Relaxed structures: I-42d AgInTe2(001) on C2/m Al2O3(100)

2 cells of AgInTe2(001) on 5 of Al2O3(100), with [010] along [011]; the film is strained by −0.1% and −3.5% in the plane and +2.8% along its normal. The learned potential PET-MAD placed the film on the substrate, for up to three pairs of terminations. DFT then relaxed up to 6 Å on each side of the interface, with the rest of the substrate held and the rest of the film rigid, and the same atoms of each slab alone.

The interface (14 Ag, 80 Al, 14 In, 120 O and 28 Te atoms), relaxed in r2SCAN+rVV10:
256
Lattice="2.9028 5.6097 0 -11.6114 5.6097 0 0 0 60.48" pbc="T T F"
O -1.451 1.139 6.592
O -7.258 4.311 6.617
O -4.355 4.311 6.617
O -1.452 4.311 6.617
O 1.451 4.311 6.617
O -10.16 6.749 6.592
O -7.257 6.749 6.592
O -4.354 6.749 6.592
O -1.451 6.749 6.592
O -7.258 9.92 6.617
Al -8.708 5.534 6.851
Al -5.805 5.534 6.851
Al -2.902 5.534 6.851
Al 0 5.534 6.851
Al -8.708 11.144 6.851
Al -4.354 2.719 7.431
Al -1.451 2.719 7.431
Al -10.159 8.329 7.431
Al -7.256 8.329 7.431
Al -4.354 8.329 7.431
O -2.902 2.703 8.446
O 0.001 2.703 8.446
O -8.708 8.312 8.446
O -5.805 8.312 8.446
O -2.902 8.312 8.446
O -8.708 5.559 8.67
O -5.805 5.559 8.67
O -2.902 5.559 8.67
O 0.001 5.559 8.67
O -8.708 11.168 8.67
Al -10.159 5.522 9.636
Al -7.256 5.522 9.636
Al -4.354 5.522 9.636
Al -1.451 5.522 9.636
Al 1.452 5.522 9.636
Al -2.902 2.798 10.328
Al 0.001 2.798 10.328
Al -8.708 8.408 10.328
Al -5.805 8.408 10.328
Al -2.902 8.408 10.328
O -7.256 3.965 10.42
O -4.354 3.965 10.42
O -1.451 3.965 10.42
O 1.452 3.965 10.42
O -7.256 9.575 10.42
O -1.451 1.454 10.525
O -10.159 7.064 10.525
O -7.256 7.064 10.525
O -4.353 7.064 10.525
O -1.451 7.064 10.525
O -2.903 2.636 12.273
O 0 2.636 12.273
O -8.709 8.245 12.273
O -5.806 8.245 12.273
O -2.903 8.245 12.273
O 0 0.106 12.402
Al -1.451 1.284 12.443
O -8.709 5.715 12.402
O -5.806 5.715 12.402
O -2.903 5.715 12.402
O 0 5.715 12.402
Al -10.16 6.894 12.443
Al -7.257 6.894 12.443
Al -4.354 6.894 12.443
Al -1.451 6.894 12.443
Al -5.806 4.162 13.211
Al -2.903 4.162 13.211
Al 0 4.162 13.211
Al -8.709 9.772 13.211
Al -5.806 9.772 13.211
O -7.257 4.113 14.193
O -4.354 4.113 14.193
O -1.451 4.113 14.193
O 1.451 4.113 14.193
O -7.257 9.722 14.193
O -1.451 1.406 14.302
O -10.16 7.016 14.302
O -7.257 7.016 14.302
O -4.354 7.016 14.302
O -1.451 7.016 14.302
Al 0 1.357 15.284
Al -8.709 6.966 15.284
Al -5.806 6.966 15.284
Al -2.903 6.966 15.284
Al 0 6.966 15.284
Al -7.257 4.235 16.052
Al -4.354 4.235 16.052
Al -1.451 4.235 16.052
Al 1.451 4.235 16.052
O -8.709 5.413 16.094
O -5.806 5.413 16.094
O -2.903 5.413 16.094
O 0 5.413 16.094
Al -7.257 9.845 16.052
O -8.709 11.023 16.094
O -5.806 2.883 16.222
O -2.903 2.883 16.222
O 0 2.883 16.222
O -8.709 8.493 16.222
O -5.806 8.493 16.222
O -7.257 4.061 17.975
O -4.354 4.061 17.975
O -1.451 4.061 17.975
O 1.451 4.061 17.975
O -7.257 9.671 17.975
O -1.451 1.531 18.103
Al -2.903 2.709 18.145
Al 0 2.709 18.145
O -10.16 7.141 18.103
O -7.257 7.141 18.103
O -4.354 7.141 18.103
O -1.451 7.141 18.103
Al -8.709 8.319 18.145
Al -5.806 8.319 18.145
Al -2.903 8.319 18.145
Al -10.16 5.587 18.913
Al -7.257 5.587 18.913
Al -4.354 5.587 18.913
Al -1.451 5.587 18.913
Al 1.451 5.587 18.913
O -8.709 5.538 19.895
O -5.806 5.538 19.895
O -2.903 5.538 19.895
O 0 5.538 19.895
O -8.709 11.148 19.895
O -5.806 2.831 20.004
O -2.903 2.831 20.004
O 0 2.831 20.004
O -8.709 8.441 20.004
O -5.806 8.441 20.004
Al -4.354 2.782 20.986
Al -1.451 2.782 20.986
Al -10.16 8.391 20.986
Al -7.257 8.391 20.986
Al -4.354 8.392 20.986
Al 0 0.05 21.754
O -1.451 1.228 21.796
Al -8.709 5.66 21.754
Al -5.806 5.66 21.754
Al -2.903 5.66 21.754
Al 0 5.66 21.754
O -10.16 6.838 21.796
O -7.257 6.838 21.796
O -4.354 6.838 21.796
O -1.451 6.838 21.796
O -7.257 4.308 21.924
O -4.354 4.308 21.924
O -1.451 4.308 21.924
O 1.451 4.308 21.924
O -7.257 9.918 21.924
O -8.708 5.486 23.678
O -5.805 5.484 23.678
O -2.9 5.486 23.683
O 0 5.488 23.681
O -8.708 11.095 23.678
O -5.803 2.972 23.797
O -2.902 2.974 23.799
O 0.001 2.977 23.789
O -8.708 8.587 23.793
O -5.805 8.587 23.789
Al -7.255 4.141 23.87
Al -4.353 4.142 23.871
Al -1.451 4.144 23.872
Al 1.451 4.144 23.869
Al -7.255 9.753 23.868
Al -2.905 1.417 24.582
Al 0.001 1.419 24.565
Al -8.707 7.027 24.568
Al -5.804 7.028 24.563
Al -2.895 7.026 24.583
O -1.446 1.379 25.538
O -10.16 6.992 25.536
O -7.254 6.994 25.533
O -4.357 6.99 25.535
O -1.449 6.99 25.56
O -7.258 4.242 25.753
O -4.355 4.24 25.754
O -1.445 4.238 25.755
O 1.451 4.237 25.752
O -7.253 9.85 25.753
Al -8.707 4.223 26.77
Al -5.807 4.226 26.764
Al -2.9 4.221 26.761
Al 0.004 4.22 26.771
Al -8.707 9.831 26.756
Al -7.254 7.018 27.35
Al -4.358 7.014 27.349
Al -1.451 1.409 27.354
Al -10.154 7.018 27.352
Al -1.442 7.016 27.395
O 0.003 0.185 27.608
O -2.889 2.637 27.573
O 0.006 2.63 27.589
O -8.703 5.805 27.598
O -5.807 5.798 27.612
O -2.91 5.796 27.598
O 0.014 5.793 27.612
O -8.707 8.247 27.577
O -5.806 8.242 27.58
O -2.916 8.248 27.577
Te -7.835 10.053 30.515
Te -2.13 7.228 30.564
Ag -4.381 3.51 32.311
Ag -10.185 6.299 32.333
In -0.915 6.096 32.643
In -6.723 8.932 32.647
Te -1.306 0.737 33.816
Te -7.112 3.544 33.834
Te -2.943 4.851 34.148
Te -8.746 7.665 34.151
Ag 2.115 4.331 35.628
Ag -3.69 7.128 35.629
In -2.122 2.66 35.695
In -7.93 5.474 35.695
Te 0.043 3.455 37.259
Te -5.762 6.26 37.259
Te -1.458 7.597 37.261
Te -7.263 10.401 37.261
In -5.063 4.124 38.921
Ag -0.714 5.521 38.937
In -10.869 6.928 38.921
Ag -6.52 8.326 38.937
Te -2.872 4.823 40.523
Te 1.452 6.224 40.519
Te -8.678 7.627 40.523
Te -4.354 9.029 40.519
Ag -2.156 2.714 42.17
Ag -7.961 5.519 42.17
In -3.612 6.928 42.206
In -9.417 9.733 42.206
Te -0.006 3.389 43.783
Te -5.812 6.194 43.783
Te -1.408 7.663 43.781
Te -7.214 10.467 43.781
In -0.709 5.526 45.443
In -6.514 8.331 45.443
Ag -5.068 4.119 45.458
Ag -10.874 6.923 45.458
Te -2.902 4.822 47.04
Te 1.482 6.225 47.045
Te -8.708 7.627 47.04
Te -4.323 9.03 47.045
In -2.186 2.688 48.703
In -7.992 5.493 48.703
Ag -3.444 7.007 48.71
Ag -9.249 9.812 48.71
Te 0.024 3.566 50.212
Te -5.782 6.371 50.212
Te -1.348 7.528 50.447
Te -7.154 10.333 50.447
In -4.483 4.393 51.702
In -10.289 7.197 51.702
Ag -1.454 4.966 52.001
Ag -7.26 7.771 52.001
Te -3.299 5.316 53.887
Te -9.105 8.12 53.887

The strained slab of I-42d AgInTe2(001) alone (14 Ag, 14 In and 28 Te atoms), relaxed in r2SCAN+rVV10:
56
Lattice="2.9028 5.6097 0 -11.6114 5.6097 0 0 0 38.4" pbc="T T F"
Te -1.939 7.219 7.502
Te -7.744 10.025 7.502
Ag -4.407 3.452 9.366
Ag -10.219 6.257 9.368
In -0.921 6.082 9.661
In -6.727 8.887 9.66
Te -1.314 0.723 10.854
Te -7.119 3.528 10.854
Te -2.957 4.846 11.162
Te -8.763 7.65 11.162
In -2.121 2.664 12.715
Ag 2.123 4.315 12.655
In -7.927 5.468 12.715
Ag -3.684 7.122 12.656
Te 0.047 3.448 14.281
Te -5.759 6.253 14.281
Te -1.454 7.589 14.283
Te -7.26 10.394 14.283
In -5.059 4.116 15.943
In -10.865 6.921 15.943
Ag -0.711 5.513 15.958
Ag -6.516 8.318 15.958
Te -2.868 4.815 17.545
Te 1.456 6.217 17.54
Te -8.674 7.62 17.545
Te -4.35 9.022 17.54
Ag -2.152 2.706 19.192
Ag -7.958 5.511 19.192
In -3.608 6.92 19.227
In -9.414 9.725 19.227
Te -0.002 3.382 20.804
Te -5.808 6.186 20.804
Te -1.405 7.655 20.802
Te -7.21 10.46 20.802
Ag -5.065 4.111 22.48
In -0.705 5.518 22.465
Ag -10.87 6.916 22.48
In -6.511 8.323 22.465
Te -2.899 4.814 24.062
Te 1.486 6.217 24.066
Te -8.704 7.619 24.062
Te -4.32 9.022 24.066
In -2.182 2.681 25.724
In -7.988 5.486 25.724
Ag -3.44 7 25.732
Ag -9.246 9.805 25.732
Te 0.027 3.559 27.234
Te -5.778 6.363 27.234
Te -1.345 7.52 27.468
Te -7.15 10.325 27.468
In -4.48 4.385 28.724
In -10.285 7.19 28.724
Ag -1.45 4.958 29.023
Ag -7.256 7.763 29.023
Te -3.295 5.308 30.908
Te -9.101 8.113 30.908
